Relaxed surfaces of TlMgB5O10 (P21/c)

Miller indices refer to the conventional cell with roughly a = 8.5 Å, b = 7.6 Å, c = 12.2 Å, beta = 130.2°. A slab's termination, or an adsorbate's site, needn't be the most stable one. Unless it was free, the lattice is the bulk crystal's, which may come from another functional.

A (10-1) slab (40 B, 8 Mg, 80 O and 8 Tl atoms), relaxed in r2SCAN with the first 76 atoms held:
136
Lattice="7.6371 0 0 0 9.4193 0 0 0 31.9114" pbc="T T F"
O 6.206 2.513 11.445
O 6.901 7.133 11.511
O 2.587 0.343 11.639
B 5.199 3.576 11.619
B 2.438 5.247 11.804
O 5.05 8.479 11.784
O 0.736 1.69 11.911
O 1.431 6.309 11.978
B 1.372 0.539 12.268
O 5.846 4.712 12.296
O 4.129 2.957 12.438
Mg 4.58 0.932 12.456
B 7.124 2.113 12.504
O 2.848 4.88 13.154
O 0.83 9.106 13.164
O 6.496 1.065 13.304
B 6.801 4.491 13.259
O 7.437 3.298 13.405
Tl 5.286 6.789 13.351
B 3.539 3.668 13.6
O 3.237 7.659 13.594
B 7.357 0.146 14.067
O 7.056 5.575 14.073
O 3.618 0.517 14.262
Tl 1.467 6.445 14.316
O 2.677 2.75 14.363
B 2.982 8.743 14.408
O 4.648 4.128 14.503
O 6.667 8.354 14.513
O 0.31 0.858 15.229
B 3.305 1.702 15.163
Mg 0.761 2.883 15.211
B 5.191 3.276 15.399
O 2.027 8.522 15.371
O 5.249 6.925 15.689
O 4.554 2.125 15.756
O 1.232 4.755 15.883
B 6.256 7.987 15.863
B 1.381 0.239 16.048
O 6.405 3.471 16.028
O 2.388 1.301 16.222
O 3.083 6.101 16.156
B 2.446 4.95 16.513
O 5.61 9.123 16.54
Mg 6.876 5.343 16.701
B 4.332 6.524 16.748
O 7.327 7.368 16.683
O 2.989 4.098 17.408
O 0.97 9.292 17.399
O 4.96 5.476 17.548
B 4.655 8.902 17.504
Tl 6.17 1.781 17.596
O 4.019 7.709 17.65
O 0.581 2.651 17.838
B 0.28 8.08 17.845
O 4.4 0.567 18.318
B 4.098 4.558 18.311
O 0.2 4.928 18.506
Tl 2.351 1.437 18.56
O 1.141 7.161 18.608
B 0.837 3.735 18.652
O 6.807 8.54 18.747
O 4.789 3.346 18.757
B 0.513 6.113 19.407
O 3.508 5.269 19.473
Mg 3.057 7.294 19.455
O 1.792 3.514 19.615
B 6.265 7.688 19.643
O 6.206 1.917 19.934
O 6.901 6.536 20
B 5.199 2.979 20.108
O 2.587 9.166 20.128
B 2.438 4.65 20.293
O 5.05 7.883 20.273
O 0.736 1.093 20.4
O 1.431 5.713 20.467
O 5.688 7.101 7.131
O 3.482 6.164 7.158
O 1.268 5.318 7.322
B 6.244 8.248 7.673
O 5.584 0.028 7.754
B 2.509 5.33 7.755
B 4.631 6.411 7.794
Mg 7.359 6.013 8.119
O 7.474 8.045 8.219
B 4.473 0.078 8.658
O 2.992 4.573 8.85
O 0.845 0.675 9.048
O 5.052 5.836 8.967
O 3.802 8.453 9.047
O 4.365 1.384 9.172
Tl 6.549 1.91 9.325
O 0.535 3.352 9.279
B 0.346 8.802 9.433
B 4.076 5.014 9.766
Tl 2.378 2.081 9.993
O 0.275 5.612 9.998
B 0.852 4.384 10.132
O 1.148 7.871 10.196
O 6.727 9.122 10.233
O 4.751 3.856 10.287
Mg 3.114 7.912 10.797
O 3.491 5.836 10.907
B 0.54 6.753 10.934
O 1.763 4.108 11.124
B 6.234 8.257 11.152
O 5.874 4.118 20.787
B 1.403 9.388 20.759
B 7.097 1.473 20.977
O 4.146 2.39 21.004
Mg 4.523 0.314 21.114
O 2.886 4.37 21.624
O 6.489 0.355 21.716
O 0.91 8.524 21.678
B 6.785 3.842 21.78
O 7.362 2.614 21.914
Tl 5.259 6.145 21.919
B 3.561 3.212 22.146
B 7.291 8.844 22.478
O 7.102 4.874 22.633
Tl 1.088 6.316 22.586
O 3.272 6.842 22.739
O 2.585 2.39 22.944
O 6.792 7.551 22.864
O 3.835 9.193 22.865
O 4.645 3.653 23.061
B 3.164 8.148 23.254
O 0.164 0.181 23.692
Mg 0.279 2.213 23.792
B 3.006 1.815 24.117
B 5.128 2.896 24.156
O 2.053 8.198 24.157
B 1.393 9.397 24.239
O 6.369 2.908 24.59
O 1.949 1.125 24.781
O 4.155 2.062 24.753

A (10-2) slab (40 B, 8 Mg, 80 O and 8 Tl atoms), relaxed in r2SCAN with the first 52 atoms held:
136
Lattice="7.6371 0 0 0 13.1294 0 0 0 26.0672" pbc="T T F"
B 0.513 2.887 10.87
O 1.141 4.204 10.937
B 0.28 5.398 10.949
B 3.305 9.452 10.87
O 2.677 10.768 10.937
B 3.539 11.962 10.949
B 4.655 6.245 11.221
B 6.801 12.81 11.221
O 2.848 0.046 11.393
O 1.431 1.896 11.419
O 0.97 6.61 11.393
O 2.388 8.461 11.419
O 6.901 2.826 11.595
O 4.554 9.391 11.595
Mg 3.057 3.757 11.67
Mg 0.761 10.321 11.67
O 6.807 5.165 11.935
O 4.648 11.729 11.935
B 6.265 3.935 12.068
B 5.191 10.5 12.068
O 4.4 6.546 12.543
O 7.056 13.111 12.543
O 5.05 3.677 12.674
O 6.405 10.242 12.674
Tl 5.286 1.375 12.777
Tl 6.17 7.939 12.777
Tl 1.467 0.488 13.29
Tl 2.351 7.053 13.29
O 2.587 4.75 13.393
O 1.232 11.315 13.393
O 3.237 1.881 13.524
O 0.581 8.446 13.524
B 1.372 4.492 14
B 2.446 11.057 14
O 0.83 3.263 14.132
O 2.989 9.828 14.132
Mg 4.58 4.671 14.397
Mg 6.876 11.235 14.397
O 0.736 5.601 14.472
O 3.083 12.166 14.472
O 6.206 6.531 14.648
O 5.249 13.096 14.648
O 6.667 1.817 14.675
O 4.789 8.382 14.675
B 2.982 2.182 14.846
B 0.837 8.747 14.846
B 7.357 3.03 15.118
O 6.496 4.224 15.13
B 4.098 9.594 15.118
O 4.96 10.788 15.13
B 7.124 5.54 15.197
B 4.332 12.105 15.197
O 0.749 1.24 7.404
O 1.092 4.336 7.41
O 3.07 7.805 7.404
O 2.727 10.901 7.41
Tl 1.311 6.504 7.593
Tl 2.508 13.069 7.593
B 2.364 3.964 7.926
B 1.454 10.529 7.926
O 2.852 2.704 8.053
O 0.967 9.269 8.053
O 3.133 5.009 8.332
O 0.686 11.574 8.332
O 4.545 1.083 8.5
Mg 6.84 4.014 8.486
O 5.386 5.772 8.498
O 6.911 7.648 8.5
Mg 4.615 10.579 8.486
O 6.07 12.336 8.498
B 0.855 1.561 8.714
B 2.964 8.126 8.714
O 4.941 3.507 8.949
O 6.515 10.072 8.949
B 4.005 2.376 8.981
B 4.392 4.895 9.048
B 7.451 8.941 8.981
B 7.063 11.46 9.048
B 5.176 0.004 9.305
B 6.279 6.568 9.305
O 0.194 2.555 9.399
O 3.625 9.12 9.399
O 1.722 0.756 9.454
O 2.097 7.321 9.454
O 7.372 5.582 9.625
O 4.084 12.147 9.625
O 3.482 2.212 10.362
O 0.336 8.777 10.362
O 4.072 5.205 10.54
O 7.383 11.77 10.54
O 5.857 0.473 10.561
B 2.427 1.206 10.626
O 5.599 7.037 10.561
B 1.392 7.771 10.626
B 6.245 0.656 15.442
B 5.21 7.221 15.442
O 2.038 1.39 15.506
O 3.565 3.222 15.527
O 1.78 7.955 15.506
O 0.254 9.787 15.527
O 4.155 6.215 15.705
O 7.301 12.78 15.705
O 0.266 2.845 16.442
O 3.553 9.41 16.442
O 5.54 1.106 16.613
O 5.915 7.671 16.613
O 7.443 5.872 16.668
O 4.012 12.437 16.668
B 1.358 1.859 16.762
B 2.461 8.424 16.762
B 3.245 3.532 17.019
B 0.574 10.097 17.019
O 2.696 4.92 17.118
B 3.632 6.052 17.087
O 1.122 11.485 17.118
B 0.186 12.616 17.087
B 4.673 0.301 17.353
B 6.783 6.866 17.353
O 0.726 0.78 17.567
O 2.251 2.656 17.569
Mg 0.797 4.413 17.581
O 3.092 7.344 17.567
O 1.567 9.221 17.569
Mg 3.022 10.978 17.581
O 4.505 3.418 17.735
O 6.951 9.983 17.735
O 4.785 5.723 18.015
O 6.671 12.288 18.015
B 5.273 4.463 18.141
B 6.183 11.028 18.141
Tl 6.326 1.923 18.474
Tl 5.129 8.488 18.474
O 4.567 0.623 18.663
O 6.545 4.091 18.657
O 6.888 7.187 18.663
O 4.91 10.656 18.657

A (11-1) slab (40 B, 8 Mg, 80 O and 8 Tl atoms), relaxed in r2SCAN with the first 52 atoms held:
136
Lattice="9.4193 0 0 -0.5966 11.4188 0 0 0 26.2667" pbc="T T F"
O 4.712 4.788 11.235
B 1.702 8.619 11.206
O 1.301 10.02 11.18
O 5.525 1.762 11.278
O 0.469 0.424 11.447
O 3.247 1.011 11.442
O 2.513 3.914 11.537
O 0.517 7.74 11.576
B 8.676 1.217 11.662
B 8.284 3.659 11.687
O 9.136 2.63 11.883
B 8.743 8.273 11.952
O 8.522 9.628 12.018
B 0.239 10.564 12.045
Mg 0.932 5.754 12.069
B 3.668 7.301 12.078
B 3.576 4.717 12.169
O 8.479 4.94 12.169
O 2.75 8.444 12.208
O 7.659 7.497 12.306
O 4.755 10.541 12.266
O 2.957 6.043 12.417
O 7.965 0.748 12.878
O 4.88 7.431 12.89
Tl 2.378 2.2 13.127
Tl 6.445 9.218 13.139
Mg 2.883 10.356 13.065
Mg 5.94 1.063 13.201
O 3.942 3.988 13.377
O 0.858 10.671 13.389
O 5.866 5.376 13.85
O 4.068 0.878 14.001
O 1.164 3.921 13.96
O 6.073 2.975 14.059
O 0.343 6.479 14.098
B 5.247 6.702 14.098
B 8.584 0.855 14.222
O 0.301 1.79 14.249
B 5.154 4.118 14.189
Mg 7.891 5.665 14.198
B 0.08 3.145 14.315
O -0.313 8.788 14.384
B 0.539 7.76 14.579
B 0.146 10.202 14.605
O 8.306 3.679 14.69
O 6.309 7.505 14.73
O 5.575 10.408 14.824
O 8.354 10.995 14.82
O 4.111 6.63 15.031
O 3.298 9.657 14.988
O 7.521 1.399 15.087
B 7.121 2.8 15.06
O 7.278 6.918 7.208
O 3.468 10.236 7.542
Tl 2.002 8.768 7.688
Mg 5.544 7.133 8.008
O -0.266 8.328 8.004
O 5.878 0.179 8.157
O 0.596 10.458 8.197
O 0.141 1.574 8.339
O -0.066 3.98 8.347
B 8.02 7.191 8.285
O 3.551 7.255 8.327
O 5.534 9.203 8.387
B -0.493 9.63 8.378
B 4.543 10.255 8.462
Mg 7.873 0.659 8.653
B 5.418 1.315 8.731
B 0.546 2.804 8.702
O 7.743 10.118 8.86
O 6.375 2.25 9.019
B 0.127 5.112 9.112
O 8.712 6.162 9.091
O 5.554 5.446 9.178
O 4.167 1.47 9.327
O 3.339 4.495 9.323
B 6.624 9.17 9.343
O 7.17 7.841 9.426
Tl 1.856 0.503 9.642
O 1.649 2.827 9.551
B 3.303 7.514 9.647
B 4.503 4.902 9.87
O 2.106 8.16 9.9
O 4.091 10.4 9.914
B 2.209 4.076 10.104
O 1.13 5.111 10.069
B 6.727 2.228 10.448
O 7.75 1.191 10.561
B 4.32 1.45 10.724
O 4.151 7.263 10.665
O 6.191 9.618 10.67
O 7.165 3.504 10.913
Tl 6.771 6.017 10.892
B 4.972 10.19 10.922
B 3.85 1.228 15.344
Tl 2.052 5.402 15.375
O 1.658 7.915 15.354
B 4.503 9.969 15.543
O 2.632 1.8 15.597
O 4.672 4.156 15.602
O 1.073 10.228 15.706
B 2.095 9.191 15.818
O 7.693 6.308 16.198
B 6.613 7.343 16.162
O 4.732 1.019 16.352
O 6.716 3.259 16.367
B 4.32 6.517 16.396
B 5.52 3.905 16.62
Tl 6.967 10.916 16.625
O 7.174 8.592 16.716
O 1.653 3.577 16.841
B 2.199 2.249 16.924
O 5.484 6.924 16.944
O 4.656 9.949 16.94
O 3.269 5.973 17.088
O 0.111 5.257 17.176
B 8.696 6.307 17.155
O 2.447 9.168 17.247
O 1.079 1.301 17.407
B 3.404 10.104 17.536
B 8.277 8.615 17.565
Mg 0.95 10.76 17.613
B 4.28 1.164 17.805
B 9.316 1.788 17.888
O 3.289 2.216 17.88
O 5.272 4.164 17.939
O 8.888 7.439 17.92
O 8.681 9.845 17.928
B 0.803 4.228 17.981
O 8.227 0.961 18.07
O 2.944 11.24 18.11
O 9.089 3.091 18.263
Mg 3.278 4.286 18.259
Tl 6.82 2.651 18.579
O 5.355 1.183 18.725
O 1.544 4.501 19.059

A (100) slab (40 B, 8 Mg, 80 O and 8 Tl atoms), relaxed in r2SCAN:
136
Lattice="7.6371 0 0 0 12.2435 0 0 0 27.0358" pbc="T T F"
O 5.777 0.889 7.055
O 5.679 7.011 7.055
O 7.142 2.813 7.279
O 4.313 8.935 7.279
O 3.126 1.816 7.562
O 0.692 7.937 7.562
B 6.754 1.573 7.729
Tl 1.499 2.911 7.672
B 4.701 7.694 7.729
Tl 2.32 9.033 7.672
B 6.153 6.001 7.85
B 5.303 12.123 7.85
O 5.32 4.998 8.247
O 6.136 11.12 8.247
O 7.339 6.076 8.543
O 4.116 12.198 8.543
O 7.428 0.937 8.799
B 3.638 1.372 8.829
O 4.028 7.058 8.799
B 0.181 7.493 8.829
O 3.03 4.868 8.988
O 0.789 10.99 8.988
B 4.295 5.54 9.129
B 7.16 11.662 9.129
O 4.83 2.162 9.183
O 6.626 8.283 9.183
O 1.166 3.708 9.813
O 2.652 9.83 9.813
O 2.704 1.328 9.981
Mg 6.849 4.723 10.024
O 1.114 7.45 9.981
Mg 4.607 10.845 10.024
B 2.38 4.336 10.063
B 1.438 10.458 10.063
B 5.251 2.294 10.444
B 6.205 8.416 10.444
O 4.901 5.442 10.475
O 6.555 11.564 10.475
Mg 0.692 1.888 10.57
Mg 3.126 8.01 10.57
O 6.457 2.876 10.783
O 4.998 8.997 10.783
B 3.279 1.147 11.321
O 2.91 4.403 11.316
B 0.54 7.269 11.321
O 0.909 10.525 11.316
O 4.509 1.875 11.506
O 0.217 5.793 11.511
O 6.946 7.997 11.506
O 3.601 11.915 11.511
B 4.056 5.305 11.652
B 7.399 11.427 11.652
O 0.284 0.517 12.016
O 3.534 6.638 12.016
O 2.311 1.601 12.318
O 1.507 7.723 12.318
B 0.818 5.053 12.482
B 3 11.174 12.482
O 0.53 3.724 12.683
O 3.289 9.846 12.683
O 4.753 4.722 12.818
O 6.703 10.844 12.818
B 1.36 0.699 13.004
B 2.459 6.821 13.004
Tl 6.167 2.819 13.099
Tl 5.289 8.941 13.099
O 1.767 5.571 13.334
O 2.052 11.693 13.334
O 5.585 0.551 13.702
O 5.87 6.673 13.702
Tl 2.349 3.302 13.937
Tl 1.47 9.424 13.937
B 5.178 5.423 14.032
B 6.277 11.545 14.032
O 0.934 1.399 14.218
O 2.884 7.521 14.218
O 4.348 2.398 14.353
O 7.107 8.519 14.353
B 4.637 1.069 14.554
B 6.819 7.191 14.554
O 6.13 4.521 14.717
O 5.326 10.642 14.717
O 4.103 5.605 15.02
O 7.353 11.727 15.02
B 0.238 0.817 15.384
B 3.581 6.938 15.384
O 4.036 0.329 15.525
O 0.691 4.247 15.53
O 7.42 6.45 15.525
O 3.128 10.369 15.53
O 6.729 1.718 15.72
B 7.098 4.975 15.715
O 4.727 7.84 15.72
B 4.358 11.096 15.715
O 2.639 3.246 16.253
O 1.18 9.368 16.253
Mg 4.511 4.234 16.466
Mg 6.945 10.355 16.466
O 1.082 0.68 16.561
B 1.432 3.827 16.592
O 2.736 6.801 16.561
B 2.386 9.949 16.592
Mg 3.03 1.399 17.011
B 6.199 1.785 16.973
Mg 0.788 7.52 17.011
B 5.257 7.907 16.973
O 6.523 4.794 17.055
O 4.933 10.915 17.055
O 4.985 2.413 17.223
O 6.471 8.535 17.223
B 0.477 0.581 17.907
O 1.011 3.96 17.853
B 3.342 6.703 17.907
O 2.808 10.082 17.853
O 6.848 1.254 18.048
O 4.607 7.376 18.048
B 7.456 4.75 18.207
O 3.609 5.185 18.237
B 4 10.872 18.207
O 0.21 11.307 18.237
O 3.521 0.046 18.493
O 0.298 6.168 18.493
O 1.501 1.123 18.789
O 2.317 7.245 18.789
B 2.334 0.121 19.186
B 1.484 6.242 19.186
B 2.936 4.549 19.307
B 0.883 10.671 19.307
Tl 5.318 3.211 19.364
Tl 6.138 9.332 19.364
O 6.945 4.306 19.474
O 4.511 10.428 19.474
O 3.324 3.309 19.756
O 0.495 9.43 19.756
O 1.958 5.233 19.981
O 1.86 11.354 19.981
